Relaxed structures: Ccce AuSn4(010) on P21/c HfO2(11-1)

2 cells of AuSn4(010) on 2 of HfO2(11-1), with [100] along [101]; the film is strained by +2.9% and −0.5% in the plane and −1.4% along its normal. The learned potential PET-MAD placed the film on the substrate, for up to three pairs of terminations. DFT then relaxed up to 6 Å on each side of the interface, with the rest of the substrate held and the rest of the film rigid, and the same atoms of each slab alone.

The interface (8 Au, 48 Hf, 96 O and 32 Sn atoms), relaxed in r2SCAN+rVV10:
184
Lattice="6.7011 0 0 -0.268 13.0119 0 0 0 43.2" pbc="T T F"
O 4.355 2.137 6.694
O 0.871 8.643 6.694
O 1.393 1.304 7.14
O 4.61 7.81 7.14
O 6.086 4.485 7.239
O 2.601 10.991 7.239
O 5.948 0.157 7.643
Hf 6.097 2.254 7.589
O 2.463 6.662 7.643
Hf 2.613 8.76 7.589
O 3.078 4.288 7.802
O 6.294 10.794 7.802
Hf 4.458 5.872 7.863
Hf 0.974 12.378 7.863
Hf 2.988 2.244 8.124
Hf 1.156 5.16 8.149
Hf 6.205 8.75 8.124
Hf 4.373 11.666 8.149
O 3.2 0.106 8.647
O 6.416 6.612 8.647
O 1.008 3.191 8.852
O 4.224 9.697 8.852
O 4.912 2.403 9.184
O 1.428 8.909 9.184
O 4.22 6.134 9.824
O 0.735 12.64 9.824
O 1.455 5.437 10.207
O 4.672 11.943 10.207
O 2.738 2.02 10.424
O 5.955 8.526 10.424
Hf 6.169 6.36 10.748
Hf 2.684 12.866 10.748
O 5.993 4.32 10.903
O 2.509 10.826 10.903
Hf 1.229 3.392 10.988
Hf 4.445 9.898 10.988
Hf 4.686 2.76 11.177
Hf 1.202 9.266 11.177
O 6.627 1.845 11.291
O 3.143 8.351 11.291
Hf 2.943 6.339 11.454
Hf 6.16 12.845 11.454
O 3.189 4.167 11.753
O 6.406 10.673 11.753
O 4.451 0.744 11.961
O 0.967 7.249 11.961
O 4.879 6.458 12.332
O 1.394 12.964 12.332
O 1.018 3.814 13.001
O 4.235 10.32 13.001
O 4.93 3.023 13.372
O 1.446 9.529 13.372
O 2.709 6.116 13.58
O 5.926 12.622 13.58
Hf 2.956 3.932 13.89
Hf 6.173 10.438 13.89
O 2.761 1.908 14.03
O 5.977 8.414 14.03
Hf 4.698 1.02 14.15
Hf 1.214 7.525 14.15
Hf 1.467 0.35 14.321
Hf 4.683 6.856 14.321
O -0.08 5.967 14.441
O 3.136 12.473 14.441
Hf 6.426 3.943 14.581
Hf 2.941 10.449 14.581
O -0.029 1.759 14.891
O 3.188 8.265 14.891
O 4.452 4.853 15.1
O 0.967 11.358 15.1
O 1.662 4.062 15.47
O 4.879 10.568 15.47
O 4.503 1.417 16.139
O 1.018 7.923 16.139
O 1.714 0.626 16.51
O 4.93 7.132 16.51
O 6.194 3.72 16.719
O 2.709 10.225 16.719
Hf 6.441 1.535 17.028
Hf 2.956 8.041 17.028
O 2.761 6.017 17.169
O 5.977 12.523 17.169
Hf 4.698 5.129 17.288
Hf 1.214 11.635 17.288
Hf 1.467 4.459 17.46
Hf 4.683 10.965 17.46
O 3.404 3.57 17.579
O -0.08 10.076 17.579
Hf 3.209 1.546 17.72
Hf 6.426 8.052 17.72
O -0.029 5.868 18.029
O 3.188 12.374 18.029
O 1.235 2.456 18.238
O 4.452 8.962 18.238
O 5.147 1.665 18.608
O 1.662 8.171 18.608
O 4.503 5.526 19.278
O 1.018 12.032 19.278
O 1.703 4.748 19.655
O 4.921 11.253 19.654
O 2.975 1.317 19.86
O 6.192 7.822 19.861
Hf 6.434 5.651 20.168
Hf 2.949 12.153 20.167
O 6.23 3.633 20.301
O 2.747 10.138 20.307
Hf 1.47 2.729 20.427
Hf 4.691 9.236 20.43
Hf 4.942 2.079 20.602
Hf 1.459 8.581 20.612
O 0.175 1.169 20.696
O 3.395 7.674 20.701
Hf 3.208 5.649 20.862
Hf 6.43 12.153 20.859
O 3.432 3.462 21.169
O -0.045 9.97 21.167
O 4.717 0.049 21.407
O 1.228 6.555 21.417
O 5.154 5.835 21.779
O 1.671 12.36 21.777
O 1.241 3.123 22.411
O 4.47 9.632 22.412
O 5.176 2.292 22.734
O 1.702 8.81 22.753
O 2.955 5.384 22.961
O 6.19 11.893 22.96
Hf 3.213 3.227 23.357
Hf 6.445 9.735 23.367
Hf 5.013 0.31 23.485
Hf 1.531 6.819 23.515
O 3.092 1.198 23.703
O 6.302 7.7 23.651
Hf 4.926 6.137 23.758
Hf 1.449 12.636 23.763
O 3.442 11.804 23.877
Hf 0.001 3.235 24.002
O 0.219 5.318 23.98
Hf 3.26 9.729 24.014
O 3.392 7.556 24.242
O 0.134 1.04 24.283
O 4.758 4.15 24.354
O 1.28 10.669 24.402
O 1.868 3.341 24.873
O 5.118 9.825 24.887
Au 3.512 11.941 26.861
Sn 1.856 3.482 27.007
Sn 1.687 7.198 27.137
Sn 5.446 10.118 27.089
Au 3.664 5.4 27.18
Sn 5.655 3.621 27.328
Sn 1.815 0.653 27.387
Sn 5.646 0.739 27.409
Sn 1.661 10.093 27.401
Sn 5.53 7.268 27.511
Sn 1.348 7.693 30.098
Sn 5.811 9.851 30.145
Sn 1.587 1.154 30.226
Sn 6.106 3.251 30.181
Sn 2.602 4.372 30.166
Sn 2.477 10.859 30.2
Sn 4.691 12.998 30.211
Sn 4.786 6.506 30.283
Au 3.812 2.209 31.67
Au 0.395 5.464 31.7
Au 3.678 8.715 31.67
Au 0.261 11.97 31.7
Sn 2.767 0.012 33.2
Sn 6.064 1.156 33.192
Sn 1.565 3.273 33.189
Sn 4.859 4.416 33.196
Sn 2.633 6.518 33.2
Sn 5.93 7.662 33.192
Sn 1.431 9.779 33.189
Sn 4.725 10.922 33.196
Sn 5.277 0.372 36.002
Sn 2.34 4.034 36.002
Sn 5.143 6.878 36.002
Sn 2.206 10.54 36.002
Sn 2.398 0.397 36.083
Sn 5.222 4.008 36.076
Sn 2.264 6.903 36.083
Sn 5.088 10.514 36.076
Au 0.46 2.203 36.358
Au 0.326 8.709 36.358

The strained slab of Ccce AuSn4(010) alone (8 Au and 32 Sn atoms), relaxed in r2SCAN+rVV10:
40
Lattice="6.7011 0 0 -0.268 13.0119 0 0 0 22.4" pbc="T T F"
Au 3.786 5.488 6.531
Au 3.652 11.994 6.532
Sn 1.99 0.784 6.826
Sn 5.715 3.685 6.825
Sn 1.856 7.29 6.826
Sn 5.581 10.191 6.825
Sn 5.802 0.81 6.935
Sn 1.903 3.66 6.932
Sn 5.669 7.316 6.935
Sn 1.769 10.165 6.932
Sn 5.022 0.056 9.741
Sn 1.612 1.18 9.701
Sn 6.095 3.297 9.701
Sn 2.687 4.422 9.738
Sn 4.888 6.562 9.741
Sn 1.478 7.686 9.701
Sn 5.961 9.803 9.701
Sn 2.553 10.928 9.738
Au 3.853 2.237 11.194
Au 0.437 5.492 11.224
Au 3.719 8.743 11.194
Au 0.303 11.998 11.224
Sn 2.808 0.04 12.724
Sn 6.105 1.184 12.716
Sn 1.606 3.301 12.712
Sn 4.901 4.444 12.72
Sn 2.674 6.546 12.724
Sn 5.971 7.69 12.716
Sn 1.472 9.807 12.712
Sn 4.766 10.95 12.72
Sn 5.318 0.401 15.526
Sn 2.381 4.062 15.526
Sn 5.184 6.907 15.526
Sn 2.247 10.568 15.526
Sn 2.439 0.425 15.607
Sn 5.264 4.036 15.6
Sn 2.305 6.931 15.607
Sn 5.13 10.542 15.6
Au 0.501 2.231 15.882
Au 0.367 8.737 15.882
